Relaxed structures from a DFT study of one Cr atom on free-standing monolayer 1H-MoS2 with Re in place of one Mo

They can include metastable forms and reference structures, such as a clean host or a free molecule. Learned potentials proposed many of the starting structures, and made any amorphous part.

A slab (CrMo26ReS54, net moment 1 μB), relaxed in r2SCAN+rVV10:
82
Lattice="14.2758 8.2421 0 -14.2758 8.2421 0 0 0 17" pbc="T T F"
S 0.003 2.439 5.84
Cr -0.015 1.245 7.506
S -4.76 4.56 7.941
S 4.737 4.56 7.942
S 7.925 4.576 7.94
S -6.352 7.316 7.936
S -3.171 7.294 7.933
S -0.012 7.292 7.932
S 3.148 7.294 7.933
S 6.329 7.316 7.936
S -7.951 10.064 7.942
S -4.762 10.068 7.931
S -1.592 10.069 7.93
S 1.569 10.069 7.93
S 4.739 10.068 7.931
S 7.927 10.064 7.941
S 6.328 12.818 7.939
S -3.137 1.81 7.963
S 3.115 1.811 7.963
S -1.574 4.489 7.967
S 1.551 4.489 7.967
S -9.541 7.332 7.967
S 9.518 7.332 7.968
S -12.766 7.462 8.04
S 12.742 7.462 8.04
S -3.163 12.847 7.953
S -0.012 12.848 7.961
S 3.139 12.847 7.953
Mo -1.577 2.679 9.548
Mo 1.553 2.679 9.548
Mo 4.741 2.737 9.507
Mo -6.352 5.484 9.493
Mo -3.174 5.464 9.502
Mo -0.012 5.457 9.495
Mo 3.15 5.464 9.502
Mo 6.328 5.484 9.493
Mo 9.507 5.492 9.506
Mo -7.933 8.235 9.502
Mo -4.757 8.229 9.485
Mo -1.591 8.227 9.484
Mo 1.568 8.226 9.484
Mo 4.734 8.229 9.485
Mo 7.91 8.235 9.502
Mo -6.352 10.981 9.489
Mo -3.175 10.989 9.486
Mo -0.012 10.99 9.491
Mo 3.152 10.989 9.486
Mo 6.329 10.981 9.489
Mo 9.512 10.98 9.506
Mo 4.745 13.734 9.505
Mo -1.587 13.759 9.529
Mo 1.563 13.759 9.528
Mo -11.097 8.256 9.557
Mo 11.074 8.256 9.558
Re -0.012 16.433 9.733
S -6.338 7.317 11.047
S -3.173 7.311 11.043
S -0.012 7.306 11.041
S 3.149 7.311 11.043
S 6.315 7.317 11.047
S -4.76 10.064 11.039
S -1.595 10.061 11.04
S 1.571 10.061 11.04
S 4.736 10.064 11.039
S 6.337 12.808 11.05
S -0.012 1.806 11.136
S 3.178 1.835 11.101
S -4.768 4.571 11.054
S -1.588 4.553 11.068
S 1.565 4.553 11.068
S 4.744 4.571 11.055
S -9.495 7.313 11.076
S 9.472 7.313 11.077
S -7.933 10.069 11.053
S 7.909 10.069 11.053
S 11.074 10.077 11.101
S -6.361 12.808 11.05
S -3.181 12.809 11.057
S -0.012 12.809 11.07
S 3.158 12.809 11.056
S -12.639 7.301 11.159
S 12.615 7.301 11.16

A slab (CrMo26ReS54, net moment 1 μB), relaxed in r2SCAN+rVV10:
82
Lattice="14.2758 8.2421 0 -14.2758 8.2421 0 0 0 17" pbc="T T F"
Cr -0.006 0.037 6.179
S -0.005 1.943 7.6
S -3.191 1.85 7.68
S 3.18 1.85 7.68
S -4.774 4.592 7.701
S -1.603 4.613 7.695
S 1.592 4.613 7.695
S 4.763 4.592 7.701
S 7.929 4.582 7.707
S -9.53 7.331 7.695
S -6.362 7.33 7.706
S -3.191 7.335 7.705
S -0.006 7.338 7.704
S 3.18 7.335 7.705
S 6.351 7.33 7.706
S 9.518 7.331 7.694
S -7.936 10.078 7.703
S -4.776 10.07 7.704
S -1.606 10.058 7.705
S 1.595 10.058 7.705
S 4.764 10.07 7.704
S 7.924 10.078 7.703
S -3.191 12.802 7.683
S -0.005 12.76 7.682
S 3.18 12.802 7.684
S 6.335 12.824 7.707
S -1.584 15.547 7.68
S 1.573 15.547 7.68
Re -0.005 0.169 9.211
Mo -1.595 2.769 9.236
Mo 1.583 2.769 9.237
Mo -11.112 8.265 9.238
Mo 11.1 8.265 9.238
Mo -1.582 13.646 9.246
Mo 1.571 13.646 9.246
Mo -4.761 2.757 9.252
Mo 4.75 2.757 9.252
Mo -6.359 5.501 9.262
Mo -3.188 5.507 9.258
Mo -0.006 5.508 9.252
Mo 3.177 5.507 9.258
Mo 6.348 5.501 9.262
Mo -7.95 8.246 9.259
Mo -4.777 8.245 9.264
Mo -1.6 8.238 9.262
Mo 1.589 8.238 9.262
Mo 4.766 8.245 9.264
Mo 7.939 8.246 9.258
Mo -6.352 10.992 9.262
Mo -3.194 10.988 9.259
Mo -0.005 10.962 9.255
Mo 3.183 10.988 9.259
Mo 6.341 10.992 9.262
Mo -4.75 13.74 9.253
Mo 4.738 13.74 9.253
S -1.517 15.578 10.719
S 1.506 15.578 10.72
S -3.168 1.841 10.801
S 3.157 1.841 10.802
S -0.006 1.878 10.803
S -4.77 4.583 10.815
S -1.597 4.589 10.804
S 1.586 4.589 10.804
S 4.759 4.583 10.815
S 7.936 4.586 10.813
S -9.554 7.337 10.807
S -6.368 7.331 10.819
S -3.189 7.33 10.82
S -0.006 7.328 10.816
S 3.178 7.33 10.82
S 6.357 7.33 10.818
S 9.543 7.337 10.807
S -7.946 10.079 10.813
S -4.773 10.075 10.821
S -1.602 10.065 10.814
S 1.59 10.065 10.814
S 4.762 10.074 10.821
S 7.935 10.079 10.813
S -3.176 12.815 10.82
S -0.006 12.785 10.812
S 3.164 12.814 10.82
S 6.328 12.828 10.813
